Relaxed structures from a DFT study of interstitial Cl at the 1/2⟨111⟩ edge dislocation in W (Im-3m)

They can include metastable forms and reference structures, such as a clean host or a free molecule. Learned potentials proposed many of the starting structures, and made any amorphous part.

The defect in the dipole's cell (ClW609), relaxed in PBEsol with the first 430 atoms held:
610
Lattice="39.8148 0 0 0.4843 31.2347 -2.5757 0 0 7.7272" pbc="T T T"
W 19.298 15.622 -1.289
W 0.711 15.689 -1.291
W 3.355 15.82 -1.294
W 16.659 15.759 -1.286
W 6.01 15.929 -1.294
W 14.012 15.882 -1.284
W 8.679 15.984 -1.291
W 11.351 15.967 -1.287
W 0.592 20.234 -1.29
W 19.429 20.182 -1.291
W 3.272 20.339 -1.292
W 16.762 20.297 -1.286
W 5.967 20.417 -1.292
W 11.377 20.444 -1.288
W 14.076 20.389 -1.286
W 8.672 20.455 -1.29
W 3.152 24.807 -1.289
W 16.925 24.777 -1.291
W 5.909 24.88 -1.291
W 8.663 24.918 -1.29
W 11.415 24.911 -1.289
W 14.168 24.861 -1.289
W 19.92 29.047 -1.291
W 40.011 29.091 -1.287
W 3.028 29.21 -1.289
W 17.08 29.177 -1.29
W 5.849 29.31 -1.29
W 14.257 29.289 -1.29
W 8.653 29.368 -1.291
W 11.45 29.361 -1.29
W 5.374 9.097 -0.057
W 7.901 9.272 -0.063
W 0.574 0.068 -0.001
W 17.627 0.074 -0.002
W 3.426 0.197 -0.001
W 14.772 0.211 -0.003
W 6.273 0.311 -0.003
W 11.928 0.324 0
W 9.102 0.365 -0.002
W 26.237 4.12 -0.001
W 29.012 4.095 0
W 31.789 4.123 0.001
W 23.455 4.192 0
W 34.573 4.195 0
W 20.657 4.295 0.002
W 37.372 4.295 -0.003
W 0.37 4.408 -0.006
W 17.84 4.415 0.005
W 3.21 4.536 -0.01
W 14.991 4.553 0.006
W 6.105 4.687 -0.01
W 12.079 4.715 -0.001
W 9.093 4.819 0
W 23.569 8.638 -0.002
W 26.292 8.576 -0.002
W 29.019 8.553 -0.001
W 31.748 8.574 0.001
W 34.474 8.634 0.002
W 20.855 8.729 0.001
W 37.193 8.722 -0.002
W 18.154 8.838 0.008
W 39.901 8.827 -0.008
W 2.76 8.949 -0.023
W 15.489 8.968 0.026
W 10.375 9.293 0.041
W 29.024 13.022 -0.001
W 31.713 13.048 0.002
W 23.664 13.137 -0.005
W 26.338 13.055 -0.004
W 34.39 13.124 0.003
W 37.052 13.234 0.002
W 21.007 13.252 -0.003
W 18.364 13.384 -0.001
W 39.701 13.363 0
W 2.523 13.502 -0.004
W 15.731 13.528 0.002
W 5.157 13.643 -0.005
W 7.801 13.742 -0.004
W 13.098 13.666 0.002
W 10.452 13.753 0
W 18.472 17.949 0.001
W 39.592 17.923 -0.003
W 2.43 18.047 -0.005
W 5.097 18.148 -0.005
W 15.82 18.071 0.002
W 7.779 18.21 -0.003
W 10.468 18.217 0
W 13.151 18.166 0.002
W 18.644 22.481 -0.005
W 2.308 22.552 -0.002
W 5.031 22.632 -0.004
W 15.933 22.578 -0.001
W 7.758 22.681 -0.003
W 10.486 22.687 -0.001
W 13.212 22.651 0
W 18.875 26.91 -0.005
W 2.158 26.983 0
W 16.072 27.02 -0.002
W 4.952 27.076 -0.002
W 7.733 27.134 -0.003
W 10.508 27.145 -0.002
W 13.285 27.104 -0.001
W 38.972 31.217 -0.001
W 12.895 9.13 0.063
W 7.845 6.914 1.249
W 22.458 2.027 1.288
W 36.509 2.071 1.286
W 19.623 2.152 1.289
W 39.346 2.193 1.285
W 2.385 2.325 1.284
W 16.77 2.29 1.288
W 13.895 2.44 1.286
W 5.261 2.468 1.286
W 8.141 2.579 1.282
W 11.014 2.568 1.288
W 28.098 6.325 1.287
W 30.85 6.332 1.288
W 22.591 6.436 1.289
W 25.346 6.362 1.287
W 33.605 6.383 1.288
W 19.829 6.534 1.292
W 36.365 6.465 1.286
W 17.058 6.646 1.3
W 39.13 6.564 1.281
W 2.091 6.674 1.271
W 4.908 6.789 1.259
W 14.248 6.765 1.31
W 11.331 6.902 1.325
W 25.418 10.831 1.284
W 28.12 10.79 1.286
W 30.826 10.796 1.288
W 33.528 10.847 1.29
W 22.728 10.913 1.284
W 36.219 10.936 1.29
W 20.054 11.022 1.287
W 38.894 11.047 1.287
W 17.401 11.149 1.293
W 1.731 11.175 1.279
W 4.355 11.326 1.27
W 14.775 11.3 1.302
W 6.958 11.479 1.267
W 9.565 11.543 1.288
W 12.173 11.461 1.306
W 22.818 15.442 1.283
W 20.178 15.576 1.285
W 38.766 15.598 1.287
W 1.592 15.734 1.284
W 17.539 15.714 1.289
W 14.896 15.844 1.292
W 4.239 15.86 1.281
W 12.24 15.945 1.29
W 6.899 15.955 1.283
W 9.57 15.986 1.287
W 1.483 20.271 1.284
W 17.653 20.261 1.288
W 4.169 20.369 1.283
W 6.868 20.435 1.285
W 12.278 20.431 1.289
W 14.973 20.361 1.29
W 9.574 20.457 1.287
W 1.309 24.746 1.289
W 17.845 24.745 1.283
W 4.072 24.835 1.286
W 15.086 24.836 1.286
W 6.828 24.898 1.285
W 9.58 24.921 1.286
W 12.332 24.899 1.287
W 1.141 29.131 1.288
W 18.025 29.135 1.285
W 3.97 29.246 1.286
W 6.786 29.336 1.285
W 12.383 29.343 1.285
W 15.196 29.255 1.286
W 9.586 29.374 1.285
W 3.644 8.994 2.544
W 6.228 9.16 2.504
W 8.746 9.3 2.54
W 18.579 0.028 2.575
W 1.525 0.112 2.575
W 4.377 0.238 2.574
W 15.724 0.166 2.573
W 7.218 0.338 2.571
W 12.874 0.291 2.574
W 10.042 0.362 2.574
W 27.163 4.106 2.575
W 29.937 4.099 2.576
W 32.716 4.143 2.576
W 24.384 4.164 2.575
W 35.505 4.226 2.575
W 21.591 4.258 2.577
W 38.308 4.331 2.572
W 1.313 4.449 2.568
W 18.781 4.373 2.579
W 15.946 4.505 2.583
W 4.167 4.583 2.566
W 7.089 4.737 2.574
W 13.058 4.661 2.581
W 10.076 4.81 2.566
W 24.476 8.614 2.573
W 27.2 8.563 2.574
W 29.928 8.555 2.576
W 32.656 8.59 2.577
W 21.758 8.696 2.575
W 35.381 8.661 2.577
W 19.052 8.8 2.581
W 38.098 8.755 2.572
W 0.982 8.865 2.564
W 16.375 8.921 2.593
W 13.754 9.07 2.625
W 11.222 9.255 2.642
W 27.232 13.038 2.573
W 29.921 13.024 2.576
W 24.554 13.105 2.571
W 32.607 13.068 2.578
W 21.891 13.211 2.572
W 35.28 13.158 2.579
W 19.244 13.339 2.574
W 37.936 13.276 2.577
W 0.766 13.408 2.574
W 16.608 13.479 2.577
W 3.401 13.55 2.571
W 13.976 13.623 2.578
W 6.037 13.683 2.571
W 11.336 13.732 2.577
W 8.685 13.758 2.573
W 19.353 17.905 2.576
W 0.66 17.966 2.572
W 16.705 18.033 2.577
W 3.317 18.084 2.57
W 14.043 18.138 2.578
W 5.99 18.174 2.571
W 8.675 18.219 2.573
W 11.364 18.205 2.576
W 16.838 22.548 2.574
W 3.215 22.581 2.572
W 14.12 22.63 2.576
W 5.939 22.653 2.572
W 8.667 22.688 2.573
W 11.395 22.68 2.575
W 3.09 27.016 2.574
W 17.005 26.986 2.572
W 5.88 27.1 2.573
W 8.658 27.144 2.573
W 11.433 27.137 2.574
W 14.212 27.08 2.574
W 20.015 31.216 2.575
W 3.022 6.712 3.841
W 5.87 6.835 3.829
W 5.223 11.382 3.842
W 7.826 11.514 3.846
W 20.57 2.109 3.864
W 37.454 2.111 3.861
W 0.48 2.236 3.86
W 17.724 2.243 3.864
W 3.342 2.372 3.86
W 14.856 2.39 3.862
W 6.223 2.512 3.862
W 11.973 2.532 3.86
W 9.099 2.584 3.859
W 26.263 6.345 3.862
W 29.015 6.322 3.863
W 31.768 6.345 3.864
W 23.51 6.408 3.863
W 34.524 6.407 3.863
W 20.75 6.499 3.866
W 37.286 6.497 3.86
W 0.238 6.599 3.854
W 17.984 6.607 3.872
W 15.193 6.724 3.884
W 8.96 6.919 3.85
W 12.319 6.864 3.899
W 26.318 10.813 3.861
W 29.022 10.786 3.862
W 31.728 10.808 3.864
W 23.624 10.882 3.859
W 34.427 10.874 3.866
W 20.943 10.983 3.861
W 37.113 10.971 3.865
W 18.283 11.105 3.866
W 39.78 11.088 3.86
W 2.609 11.222 3.852
W 15.648 11.246 3.874
W 13.041 11.413 3.883
W 10.437 11.53 3.874
W 21.058 15.53 3.86
W 37.005 15.508 3.865
W 39.646 15.643 3.862
W 18.419 15.668 3.863
W 2.473 15.778 3.858
W 15.778 15.802 3.867
W 5.124 15.897 3.857
W 13.127 15.916 3.867
W 7.788 15.974 3.86
W 10.46 15.981 3.864
W 18.542 20.222 3.863
W 2.377 20.306 3.859
W 15.868 20.331 3.865
W 5.068 20.395 3.859
W 7.77 20.447 3.861
W 13.178 20.412 3.865
W 10.476 20.453 3.863
W 18.767 24.71 3.857
W 2.231 24.778 3.863
W 16.005 24.808 3.861
W 4.99 24.859 3.861
W 7.746 24.911 3.861
W 10.498 24.919 3.862
W 13.25 24.882 3.862
W 18.971 29.092 3.86
W 2.086 29.171 3.863
W 16.137 29.217 3.861
W 4.91 29.28 3.861
W 13.319 29.319 3.861
W 7.72 29.356 3.861
W 10.518 29.371 3.861
W 16.676 0.12 5.149
W 5.325 0.277 5.149
W 13.822 0.253 5.149
W 8.161 0.356 5.148
W 36.438 4.259 5.149
W 39.246 4.369 5.146
W 2.259 4.491 5.142
W 5.133 4.634 5.141
W 11.078 4.768 5.137
W 25.384 8.593 5.149
W 39.001 8.79 5.146
W 1.873 8.905 5.135
W 4.513 9.043 5.108
W 7.064 9.223 5.073
W 28.128 13.027 5.149
W 25.445 13.078 5.147
W 22.777 13.173 5.147
W 20.125 13.295 5.148
W 1.645 13.455 5.149
W 4.278 13.598 5.146
W 6.918 13.717 5.147
W 1.544 18.008 5.147
W 4.206 18.118 5.146
W 6.884 18.195 5.147
W 17.742 22.515 5.148
W 4.122 22.608 5.147
W 6.848 22.669 5.148
W 17.939 26.949 5.147
W 6.806 27.119 5.148
W 9.583 27.148 5.149
W 15.141 27.052 5.149
W 39.438 0.025 5.15
W 2.475 0.155 5.151
W 10.984 0.347 5.151
W 25.311 4.14 5.151
W 28.088 4.098 5.151
W 30.863 4.108 5.152
W 22.524 4.224 5.152
W 33.644 4.167 5.151
W 19.72 4.334 5.154
W 16.896 4.459 5.158
W 14.028 4.606 5.156
W 8.095 4.783 5.159
W 28.11 8.556 5.15
W 30.838 8.562 5.152
W 33.565 8.611 5.153
W 22.663 8.666 5.15
W 36.287 8.69 5.151
W 19.952 8.763 5.154
W 17.263 8.878 5.163
W 14.616 9.017 5.187
W 12.057 9.2 5.225
W 9.556 9.3 5.156
W 30.817 13.033 5.152
W 33.499 13.094 5.154
W 36.167 13.195 5.154
W 38.819 13.319 5.152
W 17.486 13.431 5.151
W 14.854 13.577 5.154
W 12.218 13.703 5.154
W 9.568 13.762 5.15
W 20.233 17.86 5.15
W 17.589 17.992 5.153
W 14.932 18.106 5.154
W 9.572 18.221 5.15
W 12.259 18.189 5.153
W 1.403 22.52 5.151
W 15.027 22.606 5.151
W 9.577 22.69 5.15
W 12.304 22.668 5.151
W 1.223 26.947 5.152
W 4.022 27.047 5.15
W 12.358 27.123 5.15
W 20.968 31.17 5.151
W 35.567 2.032 6.438
W 21.515 2.067 6.44
W 18.675 2.197 6.44
W 38.399 2.151 6.436
W 1.431 2.28 6.436
W 15.814 2.339 6.439
W 4.301 2.42 6.437
W 12.933 2.49 6.436
W 7.182 2.55 6.436
W 10.057 2.582 6.439
W 27.181 6.332 6.438
W 29.933 6.325 6.439
W 24.428 6.383 6.439
W 32.686 6.362 6.44
W 35.444 6.435 6.438
W 21.671 6.467 6.441
W 38.208 6.53 6.435
W 1.163 6.636 6.426
W 18.907 6.569 6.446
W 3.961 6.749 6.413
W 6.849 6.882 6.393
W 27.219 10.799 6.437
W 29.924 10.788 6.439
W 32.629 10.825 6.441
W 21.835 10.947 6.436
W 24.52 10.855 6.435
W 35.324 10.903 6.442
W 38.005 11.008 6.439
W 0.849 11.131 6.433
W 19.167 11.063 6.44
W 16.523 11.196 6.447
W 3.483 11.273 6.424
W 6.089 11.435 6.417
W 8.694 11.537 6.429
W 21.938 15.485 6.435
W 37.886 15.553 6.44
W 16.128 6.685 6.456
W 13.293 6.811 6.466
W 10.273 6.922 6.451
W 13.906 11.357 6.457
W 11.304 11.501 6.455
W 27.288 19.736 -1.296
W 29.908 19.684 -1.271
W 32.52 19.797 -1.278
W 24.681 19.883 -1.293
W 22.066 20.043 -1.289
W 35.129 19.962 -1.287
W 37.757 20.105 -1.29
W 25.126 24.42 -1.293
W 34.703 24.489 -1.281
W 22.415 24.558 -1.299
W 37.461 24.606 -1.285
W 0.397 24.713 -1.288
W 19.675 24.674 -1.293
W 28.537 28.647 -1.289
W 31.435 28.701 -1.298
W 25.649 28.759 -1.281
W 34.314 28.835 -1.299
W 22.768 28.916 -1.287
W 37.175 28.971 -1.291
W 27.738 24.197 -1.173
W 31.922 24.338 -1.227
W 26.375 17.534 0.003
W 29.026 17.477 0.003
W 31.683 17.517 0.004
W 34.323 17.64 -0.001
W 23.739 17.664 -0.001
W 21.109 17.81 0
W 36.955 17.782 -0.001
W 29.042 21.911 0.02
W 26.512 22.017 -0.01
W 23.951 22.215 -0.009
W 34.112 22.187 0.015
W 36.745 22.332 0.003
W 21.315 22.36 -0.004
W 39.422 22.448 -0.001
W 30.549 26.498 0.008
W 33.508 26.626 -0.01
W 24.517 26.659 0.004
W 21.677 26.793 -0.004
W 36.362 26.761 -0.001
W 39.175 26.876 0
W 27.609 30.897 -0.001
W 30.434 30.884 -0.002
W 24.771 30.996 0.004
W 33.277 30.974 -0.007
W 21.916 31.13 0.001
W 36.125 31.093 -0.006
W 31.549 22.005 0.062
W 27.468 26.486 0.052
W 25.277 1.927 1.288
W 28.078 1.871 1.288
W 30.874 1.888 1.286
W 33.685 1.967 1.285
W 25.468 15.326 1.284
W 28.136 15.259 1.288
W 30.808 15.266 1.289
W 33.475 15.341 1.291
W 36.125 15.461 1.289
W 28.158 19.709 1.287
W 30.782 19.714 1.3
W 25.548 19.822 1.286
W 33.389 19.848 1.294
W 22.938 19.99 1.287
W 36.002 20.012 1.287
W 20.308 20.134 1.288
W 38.639 20.149 1.285
W 29.659 24.336 1.274
W 26.156 24.366 1.287
W 32.834 24.394 1.273
W 23.349 24.517 1.285
W 35.619 24.53 1.293
W 20.594 24.638 1.282
W 38.378 24.643 1.288
W 26.613 28.72 1.299
W 29.495 28.657 1.293
W 32.396 28.754 1.269
W 23.721 28.872 1.291
W 35.27 28.883 1.281
W 20.863 29.008 1.287
W 38.125 29.012 1.286
W 31.564 26.555 2.529
W 27.26 17.506 2.576
W 29.914 17.48 2.579
W 32.566 17.548 2.574
W 24.619 17.619 2.579
W 35.201 17.685 2.575
W 21.988 17.762 2.576
W 37.834 17.829 2.573
W 29.862 21.939 2.595
W 27.369 21.989 2.556
W 32.407 22.052 2.604
W 24.825 22.163 2.562
W 34.987 22.238 2.585
W 22.205 22.319 2.57
W 19.536 22.44 2.572
W 37.636 22.372 2.576
W 0.507 22.484 2.575
W 28.499 26.405 2.59
W 25.488 26.612 2.567
W 22.624 26.749 2.572
W 34.47 26.673 2.567
W 37.305 26.801 2.574
W 19.805 26.875 2.571
W 40.109 26.913 2.576
W 28.551 30.876 2.578
W 31.38 30.907 2.574
W 25.718 30.957 2.578
W 34.225 31.012 2.57
W 22.868 31.084 2.578
W 37.076 31.136 2.572
W 31.119 24.28 3.637
W 27.055 24.316 3.813
W 24.29 24.478 3.847
W 26.214 1.901 3.864
W 29.008 1.868 3.864
W 31.808 1.908 3.862
W 23.399 1.992 3.864
W 34.626 2 3.862
W 26.356 15.296 3.861
W 29.027 15.254 3.863
W 31.699 15.285 3.866
W 23.7 15.398 3.859
W 34.36 15.377 3.866
W 29.036 19.681 3.86
W 31.652 19.744 3.873
W 26.422 19.782 3.862
W 23.814 19.943 3.863
W 34.26 19.905 3.868
W 21.189 20.09 3.862
W 36.88 20.059 3.862
W 39.524 20.191 3.86
W 33.79 24.446 3.871
W 21.509 24.599 3.856
W 36.545 24.568 3.867
W 39.294 24.678 3.864
W 27.566 28.669 3.865
W 30.456 28.663 3.865
W 24.685 28.817 3.869
W 33.353 28.789 3.853
W 36.225 28.927 3.857
W 21.814 28.963 3.863
W 39.07 29.053 3.863
W 38.714 17.875 5.149
W 25.679 22.114 5.133
W 23.083 22.27 5.141
W 20.429 22.401 5.146
W 29.495 26.466 5.141
W 32.544 26.571 5.14
W 23.567 26.707 5.143
W 20.74 26.836 5.145
W 32.325 30.935 5.146
W 35.175 31.052 5.145
W 38.026 31.177 5.148
W 28.143 17.484 5.153
W 30.8 17.492 5.155
W 25.497 17.576 5.152
W 33.444 17.592 5.153
W 22.863 17.712 5.151
W 36.078 17.734 5.151
W 28.205 21.899 5.151
W 30.743 21.893 5.17
W 33.267 22.131 5.176
W 35.868 22.286 5.157
W 38.527 22.41 5.151
W 26.462 26.536 5.161
W 35.42 26.719 5.151
W 38.24 26.84 5.151
W 26.668 30.918 5.153
W 29.492 30.872 5.152
W 23.821 31.038 5.155
Cl 29.788 24.073 5.541
W 27.147 1.881 6.44
W 29.942 1.875 6.439
W 32.746 1.934 6.438
W 24.339 1.958 6.44
W 27.245 15.274 6.438
W 29.917 15.255 6.442
W 32.588 15.309 6.442
W 24.583 15.359 6.435
W 35.243 15.418 6.442
